Relaxed structures from a DFT study of Ru(EtCp)2 adsorbed on bare monoclinic WO3(001)

They can include metastable forms and reference structures, such as a clean host or a free molecule. Learned potentials proposed many of the starting structures, and made any amorphous part.

A slab (C14H18O96RuW32), relaxed in r2SCAN+rVV10 with the first 64 atoms held:
161
Lattice="10.4162 0 0 -0.0416 10.4161 0 0 0 40" pbc="T T F"
O 4.424 1.112 5
O 9.318 1.441 5.007
O 9.612 6.32 5
O 4.089 6.649 5.007
W 4.149 1.048 6.661
W 9.277 1.123 6.662
O 8.126 4.812 6.746
O 2.88 4.854 6.699
W 4.048 6.331 6.662
W 9.336 6.256 6.661
O 2.897 10.02 6.746
O 8.067 10.062 6.699
O 2.665 2.281 6.782
O 5.561 5.127 6.781
O 7.852 7.489 6.782
O 0.332 10.335 6.781
O 7.856 2.3 7.171
O 0.109 2.528 7.24
O 5.28 2.561 7.194
O 0.368 5.108 7.168
O 2.628 7.508 7.171
O 5.297 7.737 7.24
O 0.051 7.769 7.194
O 5.555 10.316 7.168
W 1.564 3.659 7.407
W 6.673 3.763 7.408
W 6.751 8.867 7.407
W 1.444 8.971 7.408
O 9.296 0.739 8.964
O 3.805 1.02 8.976
O 4.067 5.947 8.964
O 8.992 6.228 8.976
O 1.916 3.687 9.095
O 6.723 4.072 9.104
O 7.103 8.895 9.095
O 1.494 9.28 9.104
W 4.215 0.994 10.665
W 9.344 1.102 10.664
O 0.459 2.131 10.727
O 5.624 2.179 10.667
O 8.207 2.538 10.728
O 0.05 4.708 10.725
W 9.402 6.202 10.665
W 4.115 6.31 10.664
O 5.646 7.339 10.727
O 0.395 7.387 10.667
O 2.978 7.746 10.728
O 5.237 9.916 10.725
O 3.039 2.491 11.233
O 5.211 4.751 11.222
O 2.626 5.152 11.223
O 8.226 7.699 11.233
O -0.018 9.959 11.222
O 7.813 10.36 11.223
W 1.601 3.622 11.293
W 6.707 3.693 11.293
O 7.883 5.107 11.284
W 6.788 8.83 11.293
W 1.478 8.902 11.293
O 2.654 10.315 11.284
O 4.554 1.029 12.857
O 9.432 1.367 12.868
O 9.741 6.237 12.857
O 4.203 6.575 12.868
O 6.744 3.254 12.977
O 1.205 3.59 12.988
O 1.51 8.461 12.977
O 6.396 8.795 12.989
W 4.154 0.989 14.55
W 9.466 0.921 14.55
O 2.722 2.133 14.613
O 3.07 4.718 14.562
O 8.329 4.675 14.628
O 5.748 5.087 14.614
W 4.24 6.128 14.55
W 9.349 6.197 14.555
O 7.917 7.338 14.633
O 3.094 9.879 14.605
O 8.254 9.927 14.561
O 0.515 10.296 14.62
O 7.969 2.085 15.116
O 5.296 2.495 15.114
O 0.496 5.13 15.108
O 2.744 7.295 15.12
O 0.072 7.704 15.123
O 5.676 10.335 15.109
O 0.13 2.447 15.178
W 6.823 3.513 15.178
W 1.541 3.62 15.18
O 5.322 7.652 15.18
W 1.598 8.723 15.175
W 6.728 8.83 15.183
O 9.459 0.548 16.739
O 3.847 0.927 16.722
O 4.244 5.745 16.73
O 9.076 6.132 16.779
O 1.938 3.601 16.874
O 6.866 3.877 16.879
O 7.13 8.816 16.875
O 1.653 9.105 16.874
W 9.491 0.857 18.436
W 4.2 0.961 18.41
W 4.265 6.061 18.426
W 9.385 6.17 18.477
O 5.668 2.082 18.589
O 0.443 7.313 18.607
O 3.111 7.551 18.623
O 0.487 2.058 18.681
O 8.335 2.336 18.669
O 0.163 4.72 18.741
O 5.674 7.258 18.673
O 5.352 9.93 18.667
O 3.127 2.361 19.035
O 5.37 4.694 19.074
O 2.807 5.035 19.074
O 8.031 4.984 19.103
O 8.288 7.574 19.056
W 1.679 8.713 19.139
O 0.165 9.919 19.078
O 2.841 10.209 19.117
O 8.007 10.234 19.102
W 6.884 3.495 19.165
W 1.618 3.555 19.179
W 6.786 8.77 19.178
O 6.863 3.172 20.827
O 1.707 8.393 20.803
O 6.509 8.724 20.847
O 1.414 3.483 20.859
H 0.341 6.522 20.974
H 9.113 9.207 21.286
H 9.599 4.113 21.44
C 9.855 6.343 21.543
H 2.511 5.859 21.597
C 9.273 5.062 21.832
H 4.125 6.578 21.768
C 3.339 6.021 22.288
C 9.141 7.348 22.288
C 9.397 8.823 22.273
H 0.056 8.996 22.355
H 3.746 5.044 22.554
C 8.195 5.272 22.739
C 8.118 6.668 23.02
H 7.552 4.503 23.136
H 2.57 7.806 23.209
H 7.57 9.512 23.216
H 8.953 0.234 23.317
C 8.65 9.592 23.352
C 2.878 6.802 23.511
Ru 10.09 5.909 23.648
H 7.405 7.138 23.678
H 1.85 3.995 23.751
H 3.726 6.935 24.196
C 1.406 4.782 24.341
C 1.761 6.17 24.284
H 8.901 9.212 24.346
C 0.893 6.861 25.19
C 0.339 4.623 25.278
H 0.903 7.926 25.369
H 10.268 3.695 25.532
C 0.018 5.913 25.803
H 9.669 6.13 26.532

A slab (C14H18O96RuW32), relaxed in r2SCAN+rVV10 with the first 64 atoms held:
161
Lattice="10.4162 0 0 -0.0416 10.4161 0 0 0 40" pbc="T T F"
O 4.424 1.112 5
O 9.318 1.441 5.007
O 9.612 6.32 5
O 4.089 6.649 5.007
W 4.149 1.048 6.661
W 9.277 1.123 6.662
O 8.126 4.812 6.746
O 2.88 4.854 6.699
W 4.048 6.331 6.662
W 9.336 6.256 6.661
O 2.897 10.02 6.746
O 8.067 10.062 6.699
O 2.665 2.281 6.782
O 5.561 5.127 6.781
O 7.852 7.489 6.782
O 0.332 10.335 6.781
O 7.856 2.3 7.171
O 0.109 2.528 7.24
O 5.28 2.561 7.194
O 0.368 5.108 7.168
O 2.628 7.508 7.171
O 5.297 7.737 7.24
O 0.051 7.769 7.194
O 5.555 10.316 7.168
W 1.564 3.659 7.407
W 6.673 3.763 7.408
W 6.751 8.867 7.407
W 1.444 8.971 7.408
O 9.296 0.739 8.964
O 3.805 1.02 8.976
O 4.067 5.947 8.964
O 8.992 6.228 8.976
O 1.916 3.687 9.095
O 6.723 4.072 9.104
O 7.103 8.895 9.095
O 1.494 9.28 9.104
W 4.215 0.994 10.665
W 9.344 1.102 10.664
O 0.459 2.131 10.727
O 5.624 2.179 10.667
O 8.207 2.538 10.728
O 0.05 4.708 10.725
W 9.402 6.202 10.665
W 4.115 6.31 10.664
O 5.646 7.339 10.727
O 0.395 7.387 10.667
O 2.978 7.746 10.728
O 5.237 9.916 10.725
O 3.039 2.491 11.233
O 5.211 4.751 11.222
O 2.626 5.152 11.223
O 8.226 7.699 11.233
O -0.018 9.959 11.222
O 7.813 10.36 11.223
W 1.601 3.622 11.293
W 6.707 3.693 11.293
O 7.883 5.107 11.284
W 6.788 8.83 11.293
W 1.478 8.902 11.293
O 2.654 10.315 11.284
O 4.554 1.029 12.857
O 9.432 1.367 12.868
O 9.741 6.237 12.857
O 4.203 6.575 12.868
O 6.737 3.262 12.98
O 1.204 3.588 12.989
O 1.505 8.47 12.978
O 6.394 8.795 12.989
W 9.454 0.927 14.553
W 4.155 0.984 14.55
O 2.722 2.129 14.613
O 3.07 4.718 14.553
O 8.323 4.68 14.635
O 5.739 5.094 14.641
W 4.226 6.138 14.552
W 9.348 6.198 14.554
O 7.913 7.339 14.629
O 3.09 9.879 14.614
O 8.255 9.927 14.555
O 0.51 10.303 14.648
O 7.963 2.092 15.102
O 5.291 2.495 15.119
O 0.496 5.13 15.109
O 2.733 7.297 15.1
O 0.065 7.707 15.116
O 5.681 10.338 15.105
O 0.13 2.45 15.185
W 6.811 3.521 15.181
W 1.542 3.618 15.172
O 5.316 7.659 15.18
W 1.587 8.73 15.188
W 6.728 8.828 15.183
O 9.412 0.566 16.742
O 3.856 0.905 16.729
O 4.193 5.799 16.739
O 9.083 6.156 16.769
O 1.967 3.603 16.862
O 6.864 3.866 16.886
O 7.133 8.816 16.874
O 1.649 9.066 16.894
W 4.196 0.923 18.42
W 9.485 0.876 18.438
W 4.254 6.09 18.44
W 9.389 6.143 18.467
O 0.498 2.049 18.609
O 5.661 2.075 18.615
O 8.327 2.343 18.707
O 0.171 4.694 18.659
O 0.435 7.285 18.703
O 5.668 7.27 18.666
O 3.092 7.551 18.748
O 5.351 9.919 18.681
O 3.132 2.351 19.032
W 1.639 3.543 19.136
O 5.365 4.713 19.056
O 2.81 5.029 19.096
O 8.039 4.976 19.098
O 8.29 7.559 19.057
O 0.142 9.917 19.061
O 2.82 10.206 19.125
O 7.998 10.238 19.108
W 6.854 3.49 19.166
W 1.636 8.715 19.213
W 6.819 8.766 19.19
O 6.813 3.23 20.839
O 1.361 3.446 20.806
O 1.622 8.501 20.89
O 6.538 8.71 20.858
H 9.956 4.859 20.993
H 9.308 2.504 21.325
H 10.048 0.884 21.432
H 7.526 5.993 21.413
C 9.735 5.668 21.672
H 2.183 6.245 21.702
C 8.442 6.235 21.929
C 9.427 1.621 21.955
H 8.44 1.179 22.105
C 0.264 6.247 22.587
H 1.87 4.863 22.72
C 1.731 5.944 22.654
C 8.585 7.172 22.992
H 0.692 2.354 23.08
C 10.095 1.992 23.273
H 7.257 2.962 23.338
C 9.954 7.176 23.395
H 7.793 7.774 23.408
Ru 9.121 5.161 23.689
H 2.391 7.73 23.689
H 3.504 6.369 23.813
C 2.449 6.646 23.797
H 10.204 1.087 23.884
C 9.365 3.012 24.094
C 7.97 3.341 24.054
H 10.373 7.78 24.184
H 2.013 6.373 24.761
C 7.697 4.287 25.089
C 9.945 3.776 25.158
H 6.737 4.729 25.306
H 0.572 3.758 25.439
C 8.921 4.559 25.774
H 9.049 5.235 26.605

A slab (C14H18O96RuW32), relaxed in r2SCAN+rVV10 with the first 64 atoms held:
161
Lattice="10.4162 0 0 -0.0416 10.4161 0 0 0 40" pbc="T T F"
O 4.424 1.112 5
O 9.318 1.441 5.007
O 9.612 6.32 5
O 4.089 6.649 5.007
W 4.149 1.048 6.661
W 9.277 1.123 6.662
O 8.126 4.812 6.746
O 2.88 4.854 6.699
W 4.048 6.331 6.662
W 9.336 6.256 6.661
O 2.897 10.02 6.746
O 8.067 10.062 6.699
O 2.665 2.281 6.782
O 5.561 5.127 6.781
O 7.852 7.489 6.782
O 0.332 10.335 6.781
O 7.856 2.3 7.171
O 0.109 2.528 7.24
O 5.28 2.561 7.194
O 0.368 5.108 7.168
O 2.628 7.508 7.171
O 5.297 7.737 7.24
O 0.051 7.769 7.194
O 5.555 10.316 7.168
W 1.564 3.659 7.407
W 6.673 3.763 7.408
W 6.751 8.867 7.407
W 1.444 8.971 7.408
O 9.296 0.739 8.964
O 3.805 1.02 8.976
O 4.067 5.947 8.964
O 8.992 6.228 8.976
O 1.916 3.687 9.095
O 6.723 4.072 9.104
O 7.103 8.895 9.095
O 1.494 9.28 9.104
W 4.215 0.994 10.665
W 9.344 1.102 10.664
O 0.459 2.131 10.727
O 5.624 2.179 10.667
O 8.207 2.538 10.728
O 0.05 4.708 10.725
W 9.402 6.202 10.665
W 4.115 6.31 10.664
O 5.646 7.339 10.727
O 0.395 7.387 10.667
O 2.978 7.746 10.728
O 5.237 9.916 10.725
O 3.039 2.491 11.233
O 5.211 4.751 11.222
O 2.626 5.152 11.223
O 8.226 7.699 11.233
O -0.018 9.959 11.222
O 7.813 10.36 11.223
W 1.601 3.622 11.293
W 6.707 3.693 11.293
O 7.883 5.107 11.284
W 6.788 8.83 11.293
W 1.478 8.902 11.293
O 2.654 10.315 11.284
O 4.554 1.029 12.857
O 9.432 1.367 12.868
O 9.741 6.237 12.857
O 4.203 6.575 12.868
O 6.743 3.253 12.977
O 1.205 3.589 12.989
O 1.51 8.46 12.977
O 6.395 8.794 12.989
W 4.154 0.988 14.55
W 4.239 6.127 14.55
W 9.465 0.921 14.55
O 2.723 2.133 14.616
O 3.068 4.718 14.558
O 8.327 4.675 14.626
O 5.747 5.086 14.616
W 9.347 6.196 14.555
O 7.916 7.338 14.632
O 3.093 9.879 14.604
O 8.254 9.927 14.561
O 0.514 10.295 14.62
O 7.97 2.086 15.115
O 5.296 2.494 15.114
O 0.495 5.129 15.107
O 2.743 7.295 15.12
O 0.071 7.702 15.123
O 5.676 10.334 15.108
O 0.133 2.446 15.182
W 6.822 3.512 15.179
W 1.541 3.62 15.181
O 5.321 7.651 15.182
W 1.596 8.722 15.175
W 6.728 8.829 15.182
O 9.457 0.549 16.739
O 3.849 0.923 16.723
O 4.237 5.738 16.729
O 9.071 6.128 16.774
O 1.943 3.61 16.875
O 6.866 3.873 16.879
O 7.131 8.816 16.874
O 1.651 9.107 16.873
W 9.494 0.86 18.436
W 4.197 0.957 18.413
W 4.265 6.064 18.424
W 9.381 6.167 18.472
O 5.667 2.079 18.597
O 0.438 7.316 18.597
O 3.107 7.548 18.612
O 0.489 2.062 18.669
O 8.334 2.332 18.678
O 0.169 4.723 18.738
O 5.672 7.258 18.67
O 5.353 9.928 18.671
O 3.125 2.361 19.032
O 5.371 4.695 19.072
O 2.814 5.038 19.105
O 8.034 4.979 19.099
O 8.286 7.569 19.052
W 1.673 8.71 19.135
O 0.167 9.923 19.083
O 2.841 10.205 19.118
O 8.011 10.23 19.103
W 6.879 3.493 19.169
W 1.62 3.559 19.179
W 6.789 8.772 19.178
O 6.858 3.181 20.833
O 1.705 8.38 20.798
O 6.517 8.72 20.848
O 1.404 3.467 20.857
H 0.293 6.485 20.928
H 9.098 9.168 21.319
H 9.546 4.084 21.425
C 9.83 6.31 21.535
C 9.254 5.032 21.847
H 2.757 5.211 22.014
C 9.167 7.315 22.328
C 9.418 8.791 22.297
H 0.077 8.97 22.343
H 2.891 6.917 22.412
H 5.126 5.81 22.545
C 8.238 5.24 22.821
C 2.973 5.91 22.827
C 8.188 6.634 23.117
H 7.611 4.473 23.247
H 8.993 0.206 23.343
C 4.394 5.67 23.344
H 7.62 9.47 23.302
C 8.703 9.561 23.397
Ru 10.198 5.853 23.607
H 4.505 4.654 23.728
H 1.518 3.543 23.838
H 7.521 7.103 23.822
C 1.941 5.737 23.897
H 4.639 6.364 24.151
C 1.338 4.501 24.303
H 8.995 9.195 24.384
C 1.407 6.762 24.744
H 1.655 7.812 24.683
C 0.441 4.763 25.383
C 0.482 6.166 25.656
H 10.251 4.035 25.898
H 10.33 6.681 26.415

A slab (C14H18O96RuW32), relaxed in r2SCAN+rVV10 with the first 64 atoms held:
161
Lattice="10.4162 0 0 -0.0416 10.4161 0 0 0 40" pbc="T T F"
O 4.424 1.112 5
O 9.318 1.441 5.007
O 9.612 6.32 5
O 4.089 6.649 5.007
W 4.149 1.048 6.661
W 9.277 1.123 6.662
O 8.126 4.812 6.746
O 2.88 4.854 6.699
W 4.048 6.331 6.662
W 9.336 6.256 6.661
O 2.897 10.02 6.746
O 8.067 10.062 6.699
O 2.665 2.281 6.782
O 5.561 5.127 6.781
O 7.852 7.489 6.782
O 0.332 10.335 6.781
O 7.856 2.3 7.171
O 0.109 2.528 7.24
O 5.28 2.561 7.194
O 0.368 5.108 7.168
O 2.628 7.508 7.171
O 5.297 7.737 7.24
O 0.051 7.769 7.194
O 5.555 10.316 7.168
W 1.564 3.659 7.407
W 6.673 3.763 7.408
W 6.751 8.867 7.407
W 1.444 8.971 7.408
O 9.296 0.739 8.964
O 3.805 1.02 8.976
O 4.067 5.947 8.964
O 8.992 6.228 8.976
O 1.916 3.687 9.095
O 6.723 4.072 9.104
O 7.103 8.895 9.095
O 1.494 9.28 9.104
W 4.215 0.994 10.665
W 9.344 1.102 10.664
O 0.459 2.131 10.727
O 5.624 2.179 10.667
O 8.207 2.538 10.728
O 0.05 4.708 10.725
W 9.402 6.202 10.665
W 4.115 6.31 10.664
O 5.646 7.339 10.727
O 0.395 7.387 10.667
O 2.978 7.746 10.728
O 5.237 9.916 10.725
O 3.039 2.491 11.233
O 5.211 4.751 11.222
O 2.626 5.152 11.223
O 8.226 7.699 11.233
O -0.018 9.959 11.222
O 7.813 10.36 11.223
W 1.601 3.622 11.293
W 6.707 3.693 11.293
O 7.883 5.107 11.284
W 6.788 8.83 11.293
W 1.478 8.902 11.293
O 2.654 10.315 11.284
O 4.554 1.029 12.857
O 9.432 1.367 12.868
O 9.741 6.237 12.857
O 4.203 6.575 12.868
O 6.739 3.249 12.976
O 1.206 3.59 12.989
O 1.509 8.461 12.978
O 6.394 8.8 12.989
W 4.241 6.128 14.549
W 9.337 6.194 14.55
W 9.467 0.925 14.552
W 4.154 0.986 14.552
O 2.726 2.132 14.623
O 3.064 4.721 14.556
O 8.322 4.669 14.606
O 5.746 5.083 14.609
O 7.911 7.341 14.613
O 3.093 9.88 14.61
O 8.256 9.929 14.572
O 0.512 10.294 14.62
O 7.971 2.086 15.118
O 5.297 2.492 15.125
O 0.485 5.127 15.116
O 2.742 7.295 15.12
O 0.066 7.698 15.124
O 5.677 10.335 15.115
O 0.134 2.446 15.178
W 6.822 3.511 15.18
W 1.541 3.625 15.18
O 5.321 7.652 15.176
W 1.591 8.718 15.172
W 6.729 8.829 15.185
O 3.857 0.916 16.749
O 4.252 5.739 16.713
O 9.007 6.123 16.739
O 9.466 0.568 16.758
O 1.945 3.606 16.872
O 6.882 3.886 16.879
O 7.132 8.801 16.876
O 1.64 9.104 16.871
W 4.194 0.953 18.441
W 4.269 6.067 18.407
W 9.368 6.16 18.425
W 9.495 0.862 18.457
O 5.653 2.096 18.596
O 0.414 7.304 18.56
O 3.099 7.543 18.582
O 0.481 2.072 18.693
O 8.318 2.327 18.692
O 0.166 4.733 18.692
O 5.668 7.269 18.677
O 5.359 9.933 18.701
O 3.101 2.352 19.05
O 5.386 4.712 19.055
O 2.826 5.037 19.074
O 8.293 7.545 19.082
W 1.665 8.69 19.121
O 0.166 9.913 19.086
O 2.831 10.181 19.121
O 8.013 10.215 19.095
W 6.879 3.497 19.172
W 1.615 3.574 19.174
O 8.067 4.973 19.151
W 6.794 8.767 19.195
O 6.811 3.188 20.835
O 1.671 8.317 20.775
O 1.386 3.546 20.85
O 6.535 8.722 20.865
H 4.539 1.483 21.145
H 10.174 1.29 21.239
H 8.398 1.392 21.234
H 2.187 0.574 21.438
H 9.764 8.948 21.406
H 4.481 10.189 21.66
C 9.285 1.394 21.879
H 9.419 3.55 21.909
C 4.264 0.792 21.952
C 2.777 0.923 22.29
H 2.514 1.973 22.438
C 9.42 9.261 22.38
C 9.347 2.724 22.616
C 9.199 0.195 22.768
H 4.897 1.062 22.801
H 2.704 8.438 22.934
H 8.446 2.877 23.211
H 10.22 2.762 23.271
C 2.405 0.153 23.519
H 9.277 7.333 23.508
C 9.169 8.407 23.494
C 2.432 9.15 23.697
Ru 0.362 9.79 24.014
C 8.784 0.167 24.138
C 8.748 9.226 24.585
H 8.518 1.026 24.734
C 1.966 0.711 24.763
H 1.815 1.763 24.953
C 2.044 8.839 25.034
H 1.993 7.851 25.465
H 8.483 8.884 25.573
C 1.725 10.064 25.697
H 1.394 10.168 26.718

A slab (C14H18O96RuW32, net moment 0.7 μB), relaxed in r2SCAN+rVV10 with the first 64 atoms held:
161
Lattice="10.4162 0 0 -0.0416 10.4161 0 0 0 40" pbc="T T F"
O 4.424 1.112 5
O 9.318 1.441 5.007
O 9.612 6.32 5
O 4.089 6.649 5.007
W 4.149 1.048 6.661
W 9.277 1.123 6.662
O 8.126 4.812 6.746
O 2.88 4.854 6.699
W 4.048 6.331 6.662
W 9.336 6.256 6.661
O 2.897 10.02 6.746
O 8.067 10.062 6.699
O 2.665 2.281 6.782
O 5.561 5.127 6.781
O 7.852 7.489 6.782
O 0.332 10.335 6.781
O 7.856 2.3 7.171
O 0.109 2.528 7.24
O 5.28 2.561 7.194
O 0.368 5.108 7.168
O 2.628 7.508 7.171
O 5.297 7.737 7.24
O 0.051 7.769 7.194
O 5.555 10.316 7.168
W 1.564 3.659 7.407
W 6.673 3.763 7.408
W 6.751 8.867 7.407
W 1.444 8.971 7.408
O 9.296 0.739 8.964
O 3.805 1.02 8.976
O 4.067 5.947 8.964
O 8.992 6.228 8.976
O 1.916 3.687 9.095
O 6.723 4.072 9.104
O 7.103 8.895 9.095
O 1.494 9.28 9.104
W 4.215 0.994 10.665
W 9.344 1.102 10.664
O 0.459 2.131 10.727
O 5.624 2.179 10.667
O 8.207 2.538 10.728
O 0.05 4.708 10.725
W 9.402 6.202 10.665
W 4.115 6.31 10.664
O 5.646 7.339 10.727
O 0.395 7.387 10.667
O 2.978 7.746 10.728
O 5.237 9.916 10.725
O 3.039 2.491 11.233
O 5.211 4.751 11.222
O 2.626 5.152 11.223
O 8.226 7.699 11.233
O -0.018 9.959 11.222
O 7.813 10.36 11.223
W 1.601 3.622 11.293
W 6.707 3.693 11.293
O 7.883 5.107 11.284
W 6.788 8.83 11.293
W 1.478 8.902 11.293
O 2.654 10.315 11.284
O 4.554 1.029 12.857
O 9.432 1.367 12.868
O 9.741 6.237 12.857
O 4.203 6.575 12.868
O 6.744 3.254 12.977
O 1.206 3.59 12.988
O 1.511 8.462 12.977
O 6.396 8.795 12.989
W 9.466 0.922 14.551
W 4.155 0.99 14.55
O 2.723 2.134 14.615
O 3.07 4.719 14.562
O 8.328 4.675 14.627
O 5.748 5.088 14.616
W 4.24 6.128 14.551
W 9.348 6.197 14.555
O 7.917 7.339 14.63
O 3.094 9.881 14.608
O 8.255 9.927 14.561
O 0.515 10.296 14.622
O 7.969 2.086 15.116
O 5.296 2.496 15.113
O 0.496 5.13 15.109
O 2.744 7.296 15.12
O 0.072 7.704 15.121
O 5.678 10.336 15.11
O 0.131 2.448 15.178
W 6.823 3.514 15.18
W 1.541 3.62 15.181
O 5.322 7.653 15.18
W 1.598 8.723 15.177
W 6.729 8.83 15.184
O 9.458 0.553 16.739
O 3.853 0.929 16.725
O 4.244 5.748 16.73
O 9.073 6.135 16.77
O 1.938 3.6 16.876
O 6.866 3.876 16.881
O 7.132 8.814 16.876
O 1.651 9.102 16.877
W 9.487 0.86 18.437
W 4.2 0.957 18.415
W 4.261 6.064 18.426
W 9.384 6.166 18.467
O 5.665 2.088 18.604
O 0.44 7.313 18.615
O 3.108 7.55 18.627
O 0.484 2.062 18.687
O 8.332 2.334 18.674
O 0.168 4.723 18.736
O 5.673 7.263 18.677
O 5.359 9.934 18.673
O 3.123 2.357 19.043
O 5.375 4.702 19.08
O 2.812 5.031 19.075
O 8.039 4.983 19.104
O 8.29 7.569 19.06
W 1.673 8.714 19.143
O 0.169 9.924 19.081
O 2.845 10.205 19.118
O 8.013 10.229 19.104
W 6.879 3.497 19.172
W 1.619 3.552 19.181
W 6.788 8.765 19.181
O 6.868 3.185 20.837
O 1.702 8.398 20.81
O 1.409 3.493 20.863
O 6.519 8.722 20.852
H 0.328 6.545 20.988
H 9.129 9.211 21.322
H 9.608 4.132 21.462
H 2.525 5.853 21.599
C 9.857 6.358 21.576
H 4.131 6.592 21.759
C 9.279 5.077 21.862
C 3.356 6.024 22.284
C 9.139 7.357 22.322
C 9.401 8.831 22.313
H 0.06 9.001 22.403
H 3.778 5.052 22.546
C 8.209 5.28 22.779
C 8.127 6.675 23.065
H 7.571 4.508 23.179
H 2.578 7.801 23.213
H 7.565 9.522 23.233
H 8.945 0.246 23.343
C 8.642 9.603 23.381
C 2.896 6.799 23.512
H 1.864 3.992 23.71
Ru 10.11 5.913 23.678
H 7.414 7.142 23.725
H 3.746 6.938 24.192
C 1.432 4.767 24.325
C 1.791 6.154 24.293
H 8.883 9.231 24.38
C 0.94 6.827 25.229
C 0.379 4.595 25.276
H 0.949 7.889 25.425
H 10.302 3.665 25.513
C 0.07 5.872 25.837
H 9.738 6.076 26.585

A slab (C14H18O96RuW32, net moment 0.8 μB), relaxed in r2SCAN+rVV10 with the first 64 atoms held:
161
Lattice="10.4162 0 0 -0.0416 10.4161 0 0 0 40" pbc="T T F"
O 4.424 1.112 5
O 9.318 1.441 5.007
O 9.612 6.32 5
O 4.089 6.649 5.007
W 4.149 1.048 6.661
W 9.277 1.123 6.662
O 8.126 4.812 6.746
O 2.88 4.854 6.699
W 4.048 6.331 6.662
W 9.336 6.256 6.661
O 2.897 10.02 6.746
O 8.067 10.062 6.699
O 2.665 2.281 6.782
O 5.561 5.127 6.781
O 7.852 7.489 6.782
O 0.332 10.335 6.781
O 7.856 2.3 7.171
O 0.109 2.528 7.24
O 5.28 2.561 7.194
O 0.368 5.108 7.168
O 2.628 7.508 7.171
O 5.297 7.737 7.24
O 0.051 7.769 7.194
O 5.555 10.316 7.168
W 1.564 3.659 7.407
W 6.673 3.763 7.408
W 6.751 8.867 7.407
W 1.444 8.971 7.408
O 9.296 0.739 8.964
O 3.805 1.02 8.976
O 4.067 5.947 8.964
O 8.992 6.228 8.976
O 1.916 3.687 9.095
O 6.723 4.072 9.104
O 7.103 8.895 9.095
O 1.494 9.28 9.104
W 4.215 0.994 10.665
W 9.344 1.102 10.664
O 0.459 2.131 10.727
O 5.624 2.179 10.667
O 8.207 2.538 10.728
O 0.05 4.708 10.725
W 9.402 6.202 10.665
W 4.115 6.31 10.664
O 5.646 7.339 10.727
O 0.395 7.387 10.667
O 2.978 7.746 10.728
O 5.237 9.916 10.725
O 3.039 2.491 11.233
O 5.211 4.751 11.222
O 2.626 5.152 11.223
O 8.226 7.699 11.233
O -0.018 9.959 11.222
O 7.813 10.36 11.223
W 1.601 3.622 11.293
W 6.707 3.693 11.293
O 7.883 5.107 11.284
W 6.788 8.83 11.293
W 1.478 8.902 11.293
O 2.654 10.315 11.284
O 4.554 1.029 12.857
O 9.432 1.367 12.868
O 9.741 6.237 12.857
O 4.203 6.575 12.868
O 6.742 3.254 12.977
O 1.206 3.589 12.989
O 1.51 8.462 12.977
O 6.395 8.795 12.989
W 9.464 0.922 14.551
W 4.155 0.988 14.55
O 2.724 2.133 14.619
O 3.069 4.718 14.559
O 8.326 4.675 14.624
O 5.747 5.087 14.617
W 4.239 6.128 14.55
W 9.347 6.196 14.554
O 7.916 7.339 14.629
O 3.094 9.88 14.606
O 8.255 9.927 14.561
O 0.514 10.296 14.622
O 7.97 2.087 15.114
O 5.297 2.494 15.114
O 0.496 5.129 15.107
O 2.743 7.296 15.12
O 0.071 7.703 15.122
O 5.678 10.335 15.108
O 0.133 2.447 15.181
W 6.822 3.514 15.181
W 1.542 3.62 15.182
O 5.321 7.652 15.181
W 1.596 8.723 15.176
W 6.729 8.828 15.184
O 9.454 0.553 16.739
O 3.858 0.922 16.726
O 4.238 5.742 16.729
O 9.068 6.13 16.763
O 1.942 3.608 16.877
O 6.867 3.874 16.881
O 7.132 8.812 16.876
O 1.648 9.104 16.876
W 9.486 0.862 18.436
W 4.201 0.952 18.417
W 4.26 6.067 18.424
W 9.381 6.162 18.46
O 5.664 2.086 18.611
O 0.434 7.316 18.608
O 3.103 7.548 18.617
O 0.485 2.066 18.673
O 8.329 2.331 18.683
O 0.173 4.727 18.733
O 5.669 7.263 18.679
O 5.362 9.932 18.68
O 3.122 2.356 19.038
O 5.377 4.705 19.08
O 2.819 5.034 19.103
O 8.043 4.978 19.103
O 8.289 7.562 19.061
W 1.666 8.713 19.139
O 0.17 9.929 19.084
O 2.845 10.202 19.118
O 8.016 10.224 19.105
W 6.874 3.496 19.177
W 1.622 3.552 19.177
W 6.792 8.764 19.186
O 6.863 3.194 20.844
O 1.7 8.39 20.805
O 1.4 3.476 20.859
O 6.529 8.716 20.858
H 0.306 6.511 20.963
H 9.557 4.103 21.434
H 9.106 9.175 21.372
C 9.853 6.326 21.58
C 9.269 5.047 21.868
H 2.697 5.31 21.877
H 5.103 5.795 22.349
C 9.436 8.802 22.348
H 2.903 6.973 22.405
C 9.192 7.325 22.379
H 0.094 8.985 22.386
C 2.969 5.933 22.733
C 8.253 5.244 22.846
C 4.402 5.605 23.164
C 8.209 6.636 23.153
H 7.618 4.474 23.255
H 9.003 0.213 23.395
H 4.495 4.555 23.448
H 7.637 9.468 23.359
C 8.72 9.566 23.451
Ru 10.223 5.829 23.641
H 1.543 3.517 23.669
C 1.982 5.704 23.834
H 7.551 7.099 23.872
H 4.704 6.216 24.018
C 1.391 4.447 24.197
H 9.018 9.203 24.438
H 1.748 7.732 24.748
C 1.492 6.683 24.758
C 0.546 4.649 25.33
C 0.612 6.035 25.676
H 10.384 3.892 25.836
H 0.07 6.513 26.478
